Relaxed structures: R-3m B6O(01-12) on P21/m HfS3(001)

2 cells of B6O(01-12) on 3 of HfS3(001), with [01-1-1] along [100]; the film is strained by +0.2% and −0.7% in the plane and +0.2% along its normal. The learned potential PET-MAD placed the film on the substrate, for up to three pairs of terminations. DFT then relaxed up to 6 Å on each side of the interface, with the rest of the substrate held and the rest of the film rigid, and the same atoms of each slab alone.

The interface (120 B, 18 Hf, 20 O and 54 S atoms), relaxed in r2SCAN+rVV10:
212
Lattice="0 5.0957 0 -10.7726 0 0 0 0 57.6" pbc="T T F"
S -9.88 1.917 7.277
S -6.289 1.917 7.277
S -2.698 1.917 7.277
S -9.873 4.937 7.267
S -6.282 4.937 7.267
S -2.692 4.937 7.267
Hf -8.081 0.877 8.826
Hf -4.49 0.877 8.826
Hf -0.899 0.877 8.826
S -8.081 3.425 9.727
S -4.49 3.425 9.727
S -0.899 3.425 9.727
S -9.876 0.874 10.675
S -6.285 0.874 10.675
S -2.694 0.874 10.675
Hf -9.875 3.424 11.572
Hf -6.284 3.424 11.572
Hf -2.693 3.424 11.572
S -8.079 2.38 13.117
S -4.489 2.38 13.117
S -0.898 2.38 13.117
S -8.079 4.452 13.133
S -4.489 4.452 13.133
S -0.898 4.452 13.133
S -9.875 1.025 16.175
S -6.284 1.025 16.175
S -2.693 1.025 16.175
S -9.875 3.098 16.19
S -6.284 3.098 16.19
S -2.693 3.098 16.19
Hf -8.079 2.054 17.736
Hf -4.489 2.054 17.736
Hf -0.898 2.054 17.736
S -8.079 4.603 18.637
S -4.489 4.603 18.637
S -0.898 4.603 18.637
S -9.875 2.053 19.589
S -6.284 2.053 19.589
S -2.693 2.053 19.589
Hf -9.875 4.602 20.49
Hf -6.284 4.602 20.49
Hf -2.693 4.602 20.49
S -8.079 3.558 22.036
S -4.489 3.558 22.036
S -0.898 3.558 22.036
S -8.079 0.535 22.051
S -4.489 0.535 22.051
S -0.898 0.535 22.051
S -9.875 2.203 25.094
S -6.284 2.203 25.094
S -2.693 2.203 25.094
S -9.875 4.276 25.109
S -6.284 4.276 25.109
S -2.693 4.276 25.109
Hf -8.079 3.232 26.654
Hf -4.489 3.232 26.654
Hf -0.898 3.232 26.654
S -4.348 0.691 27.497
S -1.037 0.69 27.497
S -8.079 0.658 27.555
S -9.84 3.18 28.547
S -6.319 3.18 28.547
S -2.693 3.202 28.561
Hf -10.139 0.552 29.255
Hf -6.019 0.552 29.255
Hf -2.692 0.627 29.557
S -8.079 1.057 30.735
S -4.701 1.928 30.975
S -0.684 1.928 30.975
S -4.461 4.446 31.038
S -0.924 4.446 31.038
S -8.078 4.483 32.004
B -10.755 1.429 32.712
B -5.401 1.429 32.713
B -4.706 4.967 32.9
B -0.677 4.967 32.901
B -9.693 5.072 33.071
B -6.463 5.072 33.071
O -2.692 1.914 33.258
O -8.078 2.184 33.527
B -3.92 1.39 33.707
B -1.464 1.39 33.708
B -9.293 1.537 33.802
B -6.863 1.537 33.802
B -5.37 2.37 34.201
B -0.013 2.37 34.2
B -10.696 4.042 34.166
B -5.46 4.042 34.166
B -3.98 4.963 34.59
B -1.403 4.963 34.59
B -9.335 5.074 34.734
B -6.821 5.074 34.734
O -2.692 4.334 35.038
O -8.078 4.466 35.186
B -4.464 1.424 35.423
B -0.919 1.425 35.424
B -9.927 1.468 35.467
B -6.228 1.469 35.468
B -5.369 5.026 35.684
B -0.015 5.026 35.684
B -8.078 3.69 36.434
B -2.692 3.675 36.393
B -8.977 2.18 36.667
B -7.177 2.181 36.67
B -3.575 2.163 36.655
B -1.807 2.163 36.657
O -5.383 4.323 36.994
O -0.002 4.323 36.994
B -9.493 3.705 37.45
B -6.664 3.708 37.453
B -4.107 3.705 37.45
B -1.278 3.708 37.453
B -8.077 1.248 37.89
B -2.69 1.248 37.89
B -8.083 4.67 37.919
B -2.697 4.67 37.919
B -9.492 2.21 38.358
B -6.664 2.215 38.364
B -4.106 2.21 38.358
B -1.277 2.215 38.364
O -10.769 1.587 38.808
O -5.383 1.587 38.808
B -8.974 3.747 39.151
B -7.192 3.75 39.151
B -3.588 3.747 39.151
B -1.806 3.75 39.151
B -8.082 2.237 39.402
B -2.696 2.237 39.402
B -10.769 0.886 40.123
B -5.382 0.886 40.123
B -9.877 4.473 40.375
B -6.275 4.473 40.372
B -4.491 4.473 40.375
B -0.889 4.473 40.372
O -8.08 1.538 40.717
O -2.694 1.538 40.717
B -9.358 0.914 41.166
B -6.8 0.911 41.163
B -3.971 0.914 41.166
B -1.414 0.911 41.163
B -5.39 1.876 41.633
B -0.003 1.876 41.633
B -10.77 3.55 41.603
B -5.383 3.55 41.603
B -9.357 4.516 42.077
B -6.799 4.511 42.071
B -3.97 4.516 42.077
B -1.412 4.511 42.071
O -8.076 3.889 42.521
O -2.69 3.889 42.521
B -9.886 0.955 42.864
B -6.281 0.953 42.864
B -4.499 0.955 42.864
B -0.895 0.953 42.864
B -5.389 4.538 43.115
B -0.002 4.538 43.115
B -8.075 3.188 43.836
B -2.689 3.188 43.836
B -8.969 1.679 44.085
B -7.184 1.679 44.088
B -3.582 1.679 44.085
B -1.797 1.679 44.088
O -5.387 3.839 44.429
O 0 3.839 44.429
B -9.493 3.213 44.876
B -6.664 3.216 44.879
B -4.107 3.213 44.876
B -1.278 3.216 44.879
B -8.077 0.755 45.316
B -2.69 0.755 45.316
B -8.083 4.177 45.346
B -2.697 4.177 45.346
B -9.492 1.717 45.784
B -6.664 1.722 45.79
B -4.106 1.717 45.784
B -1.277 1.722 45.79
O -10.771 1.09 46.226
O -5.385 1.09 46.226
B -8.976 3.257 46.577
B -7.183 3.26 46.578
B -3.59 3.257 46.577
B -1.797 3.26 46.578
B -8.08 1.746 46.81
B -2.694 1.746 46.81
B -5.387 0.392 47.544
B -0.001 0.392 47.544
B -9.894 3.98 47.79
B -6.266 3.982 47.791
B -4.508 3.98 47.79
B -0.879 3.982 47.791
O -8.08 1.03 48.106
O -2.694 1.03 48.106
B -9.335 0.414 48.559
B -6.824 0.413 48.559
B -3.949 0.414 48.559
B -1.438 0.413 48.559
B -5.387 3.032 49.026
B 0 3.032 49.026
B -5.385 1.396 49.056
B 0.001 1.396 49.056
B -9.284 3.94 49.497
B -6.877 3.939 49.491
B -3.898 3.94 49.497
B -1.49 3.939 49.491
O -8.08 3.319 49.843
O -2.694 3.319 49.843
B -9.963 0.345 50.16
B -6.196 0.346 50.16
B -4.577 0.345 50.16
B -0.809 0.346 50.16
B -5.387 4.066 50.42
B 0 4.066 50.42

The strained slab of R-3m B6O(01-12) alone (120 B and 20 O atoms), relaxed in r2SCAN+rVV10:
140
Lattice="0 5.0957 0 -10.7726 0 0 0 0 30.72" pbc="T T F"
B -10.769 1.346 6.568
B -5.383 1.346 6.568
B -9.971 5.087 6.815
B -6.181 5.087 6.815
B -4.585 5.087 6.815
B -0.795 5.087 6.815
O -8.076 2.078 7.095
O -2.69 2.078 7.095
B -9.279 1.481 7.471
B -6.873 1.481 7.472
B -3.893 1.481 7.471
B -1.486 1.481 7.472
B -10.769 4.036 7.933
B -5.383 4.036 7.933
B -10.769 2.396 7.96
B -5.383 2.396 7.96
B -9.33 5.01 8.407
B -6.822 5.01 8.407
B -3.944 5.01 8.407
B -1.435 5.01 8.407
O -8.076 4.388 8.862
O -2.69 4.388 8.862
B -9.887 1.446 9.177
B -6.264 1.447 9.177
B -4.501 1.446 9.177
B -0.877 1.447 9.177
B -10.769 5.031 9.432
B -5.383 5.031 9.432
B -8.075 3.677 10.161
B -2.689 3.677 10.161
B -8.966 2.165 10.402
B -7.182 2.166 10.404
B -3.58 2.166 10.402
B -1.796 2.166 10.404
O -10.769 4.323 10.742
O -5.383 4.323 10.742
B -9.49 3.699 11.193
B -6.662 3.702 11.195
B -4.104 3.699 11.193
B -1.276 3.702 11.195
B -8.074 1.242 11.632
B -2.687 1.242 11.632
B -8.08 4.664 11.662
B -2.694 4.664 11.662
B -9.489 2.204 12.1
B -6.661 2.208 12.106
B -4.103 2.204 12.1
B -1.275 2.208 12.106
O -10.767 1.581 12.55
O -5.38 1.581 12.55
B -8.972 3.741 12.893
B -7.19 3.743 12.893
B -3.585 3.741 12.893
B -1.803 3.743 12.893
B -8.079 2.23 13.144
B -2.693 2.23 13.144
B -10.766 0.88 13.865
B -5.38 0.88 13.865
B -9.874 4.467 14.117
B -6.273 4.467 14.114
B -4.488 4.467 14.117
B -0.886 4.467 14.114
O -8.077 1.532 14.459
O -2.691 1.532 14.459
B -9.355 0.908 14.908
B -6.797 0.905 14.905
B -3.969 0.908 14.908
B -1.411 0.905 14.905
B -10.767 3.543 15.345
B -5.381 3.543 15.345
B -5.387 1.87 15.375
B -0.001 1.87 15.375
B -9.354 4.51 15.819
B -6.796 4.505 15.813
B -3.968 4.51 15.819
B -1.41 4.505 15.813
O -8.073 3.882 16.263
O -2.687 3.882 16.263
B -9.883 0.949 16.606
B -6.278 0.947 16.606
B -4.497 0.949 16.606
B -0.892 0.947 16.606
B -5.386 4.532 16.857
B 0 4.532 16.857
B -8.073 3.182 17.578
B -2.687 3.182 17.578
B -8.966 1.673 17.827
B -7.181 1.673 17.83
B -3.579 1.673 17.827
B -1.795 1.673 17.83
O -10.77 3.833 18.172
O -5.384 3.833 18.172
B -9.49 3.207 18.619
B -6.662 3.209 18.621
B -4.104 3.207 18.619
B -1.276 3.209 18.621
B -8.074 0.749 19.058
B -2.687 0.749 19.058
B -8.08 4.171 19.088
B -2.694 4.171 19.088
B -9.489 1.711 19.526
B -6.661 1.716 19.532
B -4.103 1.711 19.526
B -1.275 1.716 19.532
O -10.769 1.084 19.968
O -5.382 1.084 19.968
B -8.974 3.251 20.319
B -7.181 3.254 20.32
B -3.587 3.251 20.319
B -1.794 3.254 20.32
B -8.077 1.74 20.553
B -2.691 1.74 20.553
B -10.771 0.386 21.286
B -5.384 0.386 21.286
B -9.892 3.974 21.532
B -6.263 3.976 21.533
B -4.505 3.974 21.532
B -0.877 3.976 21.533
O -8.077 1.023 21.848
O -2.691 1.023 21.848
B -9.332 0.408 22.301
B -6.821 0.407 22.301
B -3.946 0.408 22.301
B -1.435 0.407 22.301
B -10.769 1.39 22.798
B -5.383 1.39 22.798
B -10.77 3.026 22.768
B -5.384 3.026 22.768
B -9.281 3.934 23.239
B -6.874 3.933 23.233
B -3.895 3.934 23.239
B -1.488 3.933 23.233
O -8.077 3.313 23.585
O -2.691 3.313 23.585
B -9.961 0.339 23.902
B -6.193 0.34 23.902
B -4.574 0.339 23.902
B -0.806 0.34 23.902
B -10.77 4.059 24.162
B -5.384 4.059 24.162
